Relaxed crystal structures

AgScSCl2 (P21/m), relaxed in r2SCAN:
{"group": "P2_1/m", "cell": {"a": 7.093, "b": 3.73, "c": 9.067, "beta": 86.92}, "sites": [["Sc", "2e", 0.5892, 0.25, 0.1718], ["Ag", "2e", 0.0565, 0.75, 0.1225], ["S", "2e", 0.2946, 0.25, 0.0096], ["Cl", "2e", 0.8816, 0.25, 0.305], ["Cl", "2e", 0.4388, 0.75, 0.3252]]}

AgSc3S4Cl2 (C2/m), relaxed in r2SCAN:
{"group": "C2/m", "cell": {"a": 16.032, "b": 3.721, "c": 7.566, "beta": 100.13}, "sites": [["Sc", "2a", 0, 0, 0], ["Sc", "4i", 0.6717, 0, 0.833], ["Ag", "2c", 0, 0, 0.5], ["S", "4i", 0.1652, 0, 0.0623], ["S", "4i", 0.5107, 0, 0.7681], ["Cl", "4i", 0.1809, 0, 0.6065]]}

AgSc3S4Cl2 (P1), relaxed in r2SCAN:
{"group": "P1", "cell": {"a": 3.72, "b": 7.949, "c": 8.247, "alpha": 77.42, "beta": 77.11, "gamma": 79.88}, "sites": [["Ag", "1a", 0, 0, 0], ["Sc", "1a", 0.1737, 0.5331, 0.0166], ["Sc", "1a", 0.4434, 0.6971, 0.3609], ["Sc", "1a", 0.9017, 0.3765, 0.6759], ["S", "1a", 0.0317, 0.4752, 0.3481], ["S", "1a", 0.3141, 0.6002, 0.6858], ["S", "1a", 0.5773, 0.7599, 0.0357], ["S", "1a", 0.7682, 0.3143, 0.9966], ["Cl", "1a", 0.4862, 0.1575, 0.666], ["Cl", "1a", 0.859, 0.9155, 0.3727]]}

HgSc2HfS6 (C2/m), relaxed in HSEsol:
{"group": "C2/m", "cell": {"a": 15.524, "b": 3.677, "c": 9.106, "beta": 109.55}, "sites": [["Hf", "2a", 0, 0, 0], ["Sc", "4i", 0.6555, 0, 0.8409], ["Hg", "2c", 0, 0, 0.5], ["S", "4i", 0.169, 0, 0.0497], ["S", "4i", 0.4846, 0, 0.8011], ["S", "4i", 0.1546, 0, 0.6487]]}

HgSc2HfS6 (C2/m), relaxed in r2SCAN:
{"group": "C2/m", "cell": {"a": 15.636, "b": 3.716, "c": 9.199, "beta": 109.35}, "sites": [["Hf", "2a", 0, 0, 0], ["Sc", "4i", 0.6561, 0, 0.8404], ["Hg", "2c", 0, 0, 0.5], ["S", "4i", 0.1686, 0, 0.0485], ["S", "4i", 0.4853, 0, 0.8028], ["S", "4i", 0.1545, 0, 0.6481]]}

MgHgSc2S4Cl2 (C2/m), relaxed in HSEsol:
{"group": "C2/m", "cell": {"a": 15.542, "b": 3.706, "c": 9.456, "beta": 110.46}, "sites": [["Mg", "2a", 0, 0, 0], ["Sc", "4i", 0.6623, 0, 0.8516], ["Hg", "2c", 0, 0, 0.5], ["S", "4i", 0.1673, 0, 0.0432], ["Cl", "4i", 0.4863, 0, 0.809], ["S", "4i", 0.1514, 0, 0.6596]]}

HgSc2HfS6 (I41/amd), relaxed in r2SCAN:
{"group": "I4_1/amd", "origin": 2, "cell": {"a": 7.62, "c": 31.888}, "sites": [["Hg", "8e", 0, 0.25, 0.1999], ["Hf", "8c", 0, 0, 0], ["Sc", "16h", 0, 0.985, 0.3333], ["S", "16h", 0, 0.9785, 0.2514], ["S", "16h", 0, 0.0147, 0.0787], ["S", "16h", 0, 0.0321, 0.4139]]}

HgSc2HfS6 (Imma), relaxed in r2SCAN:
{"group": "Imma", "cell": {"a": 7.555, "b": 7.583, "c": 32.088}, "sites": [["Sc", "4a", 0, 0, 0], ["Hf", "8i", 0.2632, 0.25, 0.0778], ["Sc", "8h", 0, 0.5022, 0.6639], ["Sc", "4d", 0.25, 0.25, 0.75], ["Hg", "4e", 0, 0.25, 0.8748], ["Hg", "4e", 0, 0.25, 0.2083], ["S", "8h", 0, 0.9813, 0.2549], ["S", "8i", 0.267, 0.25, 0.1601], ["S", "8i", 0.2726, 0.25, 0.8303], ["S", "8h", 0, 0.026, 0.0807], ["S", "8h", 0, 0.5175, 0.5835], ["S", "8i", 0.2332, 0.25, 0.0022]]}
